Relaxed surfaces of TiTaB2 (P21/m)

Miller indices refer to the conventional cell with roughly a = 6.1 Å, b = 3.1 Å, c = 4.6 Å, beta = 90.3°. A slab's termination, or an adsorbate's site, needn't be the most stable one. Unless it was free, the lattice is the bulk crystal's, which may come from another functional.

A (001) slab (12 B, 6 Ta and 6 Ti atoms), relaxed in r2SCAN:
24
Lattice="3.075 0 0 0 6.1278 0 0 0 27.8909" pbc="T T F"
Ti 0.769 4.932 7.623
B 2.306 3.4 7.747
Ta 0.769 2.029 8.688
B 2.306 0.182 8.857
B 0.769 5.972 9.738
Ta 2.306 4.21 9.939
Ti 2.306 1.091 11.03
B 0.769 2.872 11.157
B 2.306 3.245 12.108
Ti 0.769 5.054 12.21
Ta 0.769 1.956 13.365
B 2.306 0.166 13.481
B 0.769 5.941 14.41
Ta 2.306 4.15 14.525
Ti 2.306 1.053 15.681
B 0.769 2.862 15.783
B 2.306 3.234 16.734
Ti 0.769 5.015 16.861
Ta 0.769 1.897 17.952
B 2.306 0.135 18.153
B 0.769 5.925 19.034
Ta 2.306 4.078 19.203
B 0.769 2.707 20.143
Ti 2.306 1.174 20.268

A (210) slab (20 B, 10 Ta and 10 Ti atoms), relaxed in r2SCAN:
40
Lattice="4.6359 0 0 0.0092 8.6817 0 0 0 24.4216" pbc="T T F"
B 2.842 8.327 7.531
B 4.119 4.01 7.559
Ta 2.892 1.948 7.703
Ti 4.071 6.318 7.695
Ti 0.586 0.221 8.117
Ta 1.768 4.566 8.114
B 0.432 2.605 8.211
B 1.909 6.943 8.24
B 4.181 1.772 9.641
B 2.802 6.098 9.625
Ti 4.081 4.126 9.847
Ta 2.905 8.444 9.835
Ti 0.587 6.721 10.238
Ta 1.75 2.387 10.252
B 0.459 0.397 10.444
B 1.858 4.748 10.437
B 2.788 3.902 11.794
B 4.197 8.254 11.808
Ti 4.07 1.929 12.004
Ta 2.905 6.258 11.99
Ta 1.749 0.213 12.431
Ti 0.585 4.543 12.418
B 1.867 2.57 12.628
B 0.467 6.9 12.613
B 2.796 1.724 13.985
B 4.195 6.075 13.978
Ta 2.904 4.085 14.169
Ti 4.076 8.433 14.184
Ti 0.573 2.346 14.575
Ta 1.759 6.71 14.587
B 1.852 0.374 14.796
B 0.473 4.7 14.781
B 4.222 3.867 16.211
B 2.754 8.211 16.182
Ta 2.886 1.906 16.308
Ti 4.068 6.251 16.304
Ti 0.583 0.153 16.726
Ta 1.762 4.524 16.718
B 0.536 2.462 16.863
B 1.822 6.827 16.89

A (10-1) slab (12 B, 6 Ta and 6 Ti atoms), relaxed in r2SCAN with the first 8 atoms held:
24
Lattice="3.075 0 0 0 7.6894 0 0 0 25.0565" pbc="T T F"
Ti 0.769 3.691 11.144
Ti 2.306 6.086 11.524
Ta 2.306 1.566 12.451
B 0.769 7.457 12.701
B 2.306 3.908 12.914
B 0.769 3.069 13.448
B 2.306 7.209 13.662
Ta 0.769 5.411 13.912
Ti 0.769 6.551 7.514
Ti 2.306 1.203 7.888
Ta 2.306 4.371 8.778
B 0.769 2.569 9.059
B 2.306 6.708 9.217
B 0.769 5.875 9.751
B 2.306 2.311 9.984
Ta 0.769 0.522 10.207
Ti 0.769 0.898 14.789
Ti 2.306 3.241 15.177
Ta 2.306 6.416 16.194
B 0.769 4.639 16.554
B 2.306 1.016 16.756
B 0.769 0.3 16.965
B 2.306 4.251 17.25
Ta 0.769 2.591 17.539

A (101) slab (12 B, 6 Ta and 6 Ti atoms), relaxed in r2SCAN with the first 8 atoms held:
24
Lattice="3.075 0 0 0 7.6783 0 0 0 25.097" pbc="T T F"
Ta 2.306 2.964 11.15
Ta 0.769 0.531 11.547
Ti 0.769 5.079 12.449
B 2.306 6.841 12.722
B 0.769 2.716 12.948
B 2.306 3.574 13.448
B 0.769 7.126 13.674
Ti 2.306 1.211 13.947
Ta 2.306 0.102 7.526
Ta 0.769 5.506 7.921
Ti 0.769 2.266 8.766
B 2.306 4.089 9.044
B 0.769 7.591 9.26
B 2.306 0.78 9.75
B 0.769 4.337 9.972
Ti 2.306 6.103 10.242
Ta 2.306 5.745 14.828
Ta 0.769 3.351 15.207
Ti 0.769 0.238 16.304
B 2.306 2.017 16.578
B 0.769 5.58 16.727
B 2.306 6.348 16.996
B 0.769 2.422 17.305
Ti 2.306 4.031 17.602

A (110) slab (16 B, 8 Ta and 8 Ti atoms), relaxed in r2SCAN:
32
Lattice="4.6359 0 0 0.0092 6.856 0 0 0 25.4782" pbc="T T F"
Ti 4.132 3.53 7.561
B 1.973 4.224 7.902
B 4.142 1.316 8.107
Ta 1.784 2.027 8.461
Ta 2.9 6.202 8.769
B 0.433 0.201 9.154
B 2.866 3.937 9.417
Ti 0.615 4.725 9.78
Ti 4.094 2.143 10.25
B 1.872 2.907 10.61
B 4.188 6.663 10.738
Ta 1.758 0.599 11.136
Ta 2.911 4.837 11.574
B 0.469 5.636 11.956
B 2.791 2.533 12.142
Ti 0.583 3.331 12.546
Ti 4.071 0.727 12.932
B 1.863 1.525 13.337
B 4.195 5.278 13.522
Ta 1.753 6.077 13.905
Ta 2.896 3.459 14.342
B 0.475 4.251 14.741
B 2.782 1.151 14.868
Ti 0.56 1.915 15.229
Ti 4.049 6.189 15.698
B 1.788 0.121 16.061
B 4.221 3.857 16.324
Ta 1.763 4.712 16.709
Ta 2.87 2.03 17.017
B 0.512 2.742 17.371
B 2.691 6.69 17.576
Ti 0.523 0.528 17.917

A (11-2) slab (24 B, 12 Ta and 12 Ti atoms), relaxed in r2SCAN:
48
Lattice="6.856 0 0 2.7521 7.1931 0 0 0 24.3882" pbc="T T F"
Ti 4.141 6.88 7.501
Ta 6.817 5.218 7.557
B 3.586 0.243 7.833
B 1.798 3.769 7.771
B 4.581 1.744 7.912
B 2.267 5.415 7.984
Ti 6.846 2.407 8.091
Ta 4.155 4.061 8.094
Ti 2.647 1.903 9.125
Ta 5.452 0.053 9.152
B 3.27 5.817 9.421
B 0.873 0.432 9.63
B 4.959 2.372 9.552
B 5.985 3.902 9.573
Ti 8.29 4.396 9.921
Ta 5.547 6.206 9.868
Ta 6.808 2.174 10.987
Ti 4.064 3.989 10.999
B 1.882 0.779 11.145
B 6.348 4.485 11.308
B 2.256 2.543 11.435
B 7.387 6.007 11.359
Ta 4.172 1.132 11.605
Ti 2.833 6.515 11.623
Ta 8.207 4.284 12.784
Ti 5.442 6.093 12.765
B 3.267 2.873 12.953
B 7.744 6.602 13.029
B 6.031 0.93 13.081
B 3.641 4.637 13.243
Ti 1.459 1.426 13.389
Ta 5.571 3.242 13.401
Ti 4.089 1.02 14.467
Ta 2.728 6.403 14.52
B 6.394 1.513 14.816
B 7.42 3.043 14.837
B 4.65 4.984 14.758
B 5.005 6.792 14.967
Ta 6.927 5.363 15.236
Ti 2.876 3.513 15.263
Ta 1.368 1.355 16.294
Ti 5.533 3.008 16.297
B 3.256 0.001 16.404
B 7.798 3.671 16.476
B 3.725 1.646 16.617
B 8.792 5.172 16.555
Ta 5.562 0.197 16.832
Ti 4.134 5.728 16.887

A (11-1) slab (20 B, 10 Ta and 10 Ti atoms), relaxed in r2SCAN:
40
Lattice="5.563 0 0 -1.692 6.6439 0 0 0 26.1507" pbc="T T F"
B 3.118 4.198 7.604
Ti 2.087 6.187 7.921
B 1.941 0.908 8.028
Ta -0.662 5.391 8.241
Ta 1.238 3.174 8.472
B 0.322 0.975 8.732
Ti 3.893 2.372 8.782
B 3.017 4.476 9.332
B 1.373 5.112 9.826
Ti 2.123 0.613 10.266
B 0.216 1.997 10.269
Ta 3.207 6.444 10.594
Ta -0.557 4.171 10.822
B 4.132 1.968 11.115
Ti 2.213 3.324 11.176
B 1.284 5.465 11.626
B -0.337 6.116 12.183
Ti 0.41 1.612 12.603
B 4.058 2.985 12.651
Ta 3.186 0.782 12.951
Ta 3.305 5.16 13.2
B 2.433 2.957 13.5
Ti 0.517 4.33 13.548
B -0.428 6.47 13.968
B 5.207 0.477 14.525
Ti 4.278 2.617 14.975
B 2.358 3.974 15.035
Ta 1.484 1.771 15.329
Ta 1.591 6.142 15.557
B 0.711 3.945 15.881
Ti -1.195 5.329 15.885
B 5.118 0.83 16.324
B 3.473 1.466 16.819
Ti 2.597 3.569 17.368
B 0.606 4.967 17.419
Ta -0.31 2.768 17.678
Ta 1.59 0.551 17.91
B -1.013 5.034 18.122
Ti 2.712 6.398 18.23
B 3.373 1.744 18.547

A (20-1) slab (20 B, 10 Ta and 10 Ti atoms), relaxed in r2SCAN with the first 14 atoms held:
40
Lattice="3.075 0 0 0 11.1215 0 0 0 27.0836" pbc="T T F"
Ta 2.306 7.616 11.343
Ta 0.769 3.505 11.445
B 2.306 5.284 11.806
Ti 2.306 1.066 11.971
B 2.306 9.672 12.559
B 0.769 8.703 12.783
Ti 0.769 6.186 13.371
B 0.769 1.969 13.536
Ta 2.306 3.748 13.897
Ta 0.769 10.758 13.999
B 2.306 1.415 14.361
Ti 2.306 8.319 14.525
B 2.306 5.803 15.113
B 0.769 4.834 15.338
B 2.306 6.108 7.701
B 0.769 5.362 7.858
Ti 0.769 2.86 8.304
B 0.769 9.819 8.513
Ta 2.306 0.401 8.778
Ta 0.769 7.414 8.853
B 2.306 9.22 8.978
Ti 2.306 4.874 9.481
B 2.306 2.434 9.993
B 0.769 1.471 10.217
Ti 0.769 10.087 10.845
B 0.769 5.845 10.996
Ti 0.769 2.314 15.931
B 0.769 9.213 16.081
Ta 2.306 10.992 16.459
Ta 0.769 6.886 16.569
B 2.306 8.66 16.906
Ti 2.306 4.423 17.033
B 2.306 1.916 17.681
B 0.769 0.964 17.898
Ti 0.769 9.537 18.427
B 0.769 5.375 18.767
Ta 2.306 7.151 18.971
Ta 0.769 3.025 19.105
B 2.306 4.765 19.296
Ti 2.306 0.514 19.571

A (111) slab (20 B, 10 Ta and 10 Ti atoms), relaxed in r2SCAN:
40
Lattice="5.563 0 0 1.7074 6.64 0 0 0 26.1507" pbc="T T F"
B 5.894 4.263 7.604
B 3.079 0.905 7.999
Ta 4.937 2.247 7.962
Ti 2.137 3.072 8.234
Ti 4.02 5.316 8.463
B 1.395 0.869 8.689
Ta 6.693 6.096 8.767
B 5.826 3.981 9.334
B 4.166 3.376 9.815
B 3.002 6.477 10.248
Ta 3.211 1.241 10.262
Ti 6.015 2.062 10.598
Ti 2.232 4.304 10.808
B 6.939 6.527 11.115
Ta 5.01 5.136 11.175
B 4.076 3.004 11.622
B 2.441 2.39 12.185
Ta 1.496 0.25 12.612
B 6.85 5.487 12.637
Ti 4.281 1.08 12.953
Ti 6.089 3.317 13.197
Ta 3.31 4.148 13.539
B 5.227 5.55 13.514
B 2.365 2.007 13.966
B 0.73 1.393 14.528
B 5.138 4.51 15.036
Ta 7.067 5.901 14.975
Ti 2.575 0.093 15.343
Ti 4.354 2.336 15.552
Ta 1.595 3.157 15.888
B 3.512 4.561 15.903
B 0.64 1.021 16.336
B 4.544 0.417 16.816
Ta 5.384 4.941 17.384
B 3.412 3.528 17.461
Ti 2.494 5.721 17.688
Ti 2.67 1.325 17.916
Ta 5.433 2.15 18.189
B 1.728 3.492 18.151
B 4.476 0.134 18.547

A (101) slab (24 B, 12 Ta and 12 Ti atoms), relaxed in r2SCAN:
48
Lattice="3.075 0 0 0 15.3565 0 0 0 26.3962" pbc="T T F"
Ta 2.306 0.065 7.515
Ta 0.769 13.165 7.919
Ti 0.769 2.267 8.711
Ti 0.769 9.932 8.839
B 2.306 11.729 9.042
B 2.306 3.908 9.098
B 0.769 15.245 9.252
B 0.769 7.688 9.424
B 2.306 0.754 9.731
B 2.306 8.444 9.703
B 0.769 4.292 9.812
B 0.769 12.001 9.972
Ti 2.306 6.083 10.1
Ti 2.306 13.764 10.235
Ta 2.306 2.929 11.171
Ta 2.306 10.641 11.166
Ta 0.769 0.53 11.542
Ta 0.769 8.24 11.596
Ti 0.769 5.07 12.381
Ti 0.769 12.753 12.463
B 2.306 6.861 12.709
B 2.306 14.514 12.721
B 0.769 2.719 12.947
B 0.769 10.393 12.962
B 2.306 3.575 13.434
B 2.306 11.248 13.449
B 0.769 7.107 13.687
B 0.769 14.81 13.675
Ti 2.306 1.215 13.933
Ti 2.306 8.897 14.016
Ta 2.306 5.727 14.8
Ta 2.306 13.437 14.854
Ta 0.769 3.327 15.23
Ta 0.769 11.038 15.225
Ti 0.769 0.203 16.161
Ti 0.769 7.884 16.296
B 2.306 1.966 16.424
B 2.306 9.675 16.584
B 0.769 5.523 16.693
B 0.769 13.214 16.665
B 2.306 6.279 16.972
B 2.306 14.079 17.144
B 0.769 10.06 17.298
B 0.769 2.238 17.354
Ti 2.306 4.035 17.557
Ti 2.306 11.7 17.685
Ta 2.306 0.802 18.477
Ta 0.769 13.902 18.881
